Relaxed point defects in Ti2CN (R-3m)

Each is one defect in a periodic cell, named by the atoms that it adds and removes. Nearby atoms may have rearranged, and its site needn't be the most stable one. Unless it was free, the lattice is the bulk crystal's, which may come from another functional.

One interstitial He atom (C19HeN19Ti38), relaxed in PBEsol with the lattice free:
77
Lattice="7.526 0.869 4.9244 3.0104 6.9522 -4.9244 -4.5156 6.0832 4.9244" pbc="T T T"
N 4.519 6.086 -2.48
N 1.509 6.216 -2.452
N 3.015 8.702 -2.475
Ti 6.007 6.962 -1.251
Ti 3.003 6.972 -1.24
Ti 1.508 9.575 -1.236
Ti 1.506 4.348 -1.132
C 1.506 2.613 -0.007
C 0.004 5.216 -0.007
C 3.009 5.215 -0.007
C 6.017 5.219 -0.016
C 1.511 7.83 -0.011
C 4.512 7.829 -0.015
C 7.521 7.827 -0.015
C 0.006 10.436 -0.015
C 3.014 10.433 -0.012
Ti 1.516 0.88 1.211
Ti -0.007 3.48 1.227
Ti 3.015 3.472 1.227
Ti 6.008 3.467 1.22
Ti -1.502 6.074 1.211
Ti 1.511 6.093 1.227
Ti 4.505 6.091 1.211
Ti 7.455 6.129 1.169
Ti 0.019 8.687 1.22
Ti 3.016 8.698 1.21
Ti 6.012 8.704 1.208
Ti 9.029 8.712 1.22
Ti -1.43 11.342 1.169
Ti 1.521 11.304 1.208
Ti 4.517 11.301 1.208
He 9.032 5.217 2.023
N 3.01 1.741 2.448
N -1.503 4.35 2.448
N 4.507 4.347 2.449
N 0.007 6.948 2.449
N 3.013 6.954 2.448
N 6.021 6.957 2.444
N 1.517 9.56 2.449
N 4.517 9.563 2.447
N 7.524 9.573 2.449
N 3.012 12.169 2.447
N 1.506 4.348 2.458
N 7.414 4.286 2.472
N -1.394 9.495 2.472
Ti 1.502 2.615 3.69
Ti 4.506 2.606 3.689
Ti 7.512 2.611 3.686
Ti -2.996 5.227 3.674
Ti 0.007 5.219 3.69
Ti 3.01 5.211 3.69
Ti 6.011 5.202 3.684
Ti -1.485 7.823 3.684
Ti 1.516 7.817 3.689
Ti 4.518 7.808 3.674
Ti 7.535 7.838 3.686
Ti 0.008 10.418 3.686
Ti 3.016 10.43 3.68
Ti 6.021 10.436 3.68
Ti 4.514 13.036 3.68
C 3.009 3.48 4.912
C 6.015 3.48 4.914
C -1.498 6.088 4.91
C 1.507 6.084 4.912
C 4.515 6.08 4.91
C 0.004 8.687 4.914
C 3.013 8.687 4.909
C 6.023 8.689 4.908
C 4.517 11.301 4.879
Ti 4.511 4.35 6.135
Ti 0.003 6.95 6.135
Ti 3.008 6.941 6.133
Ti 4.516 9.478 6.093
N 3.011 5.217 7.372
N 1.498 7.816 7.374
N 4.516 7.823 7.369
C 3.015 6.959 9.833
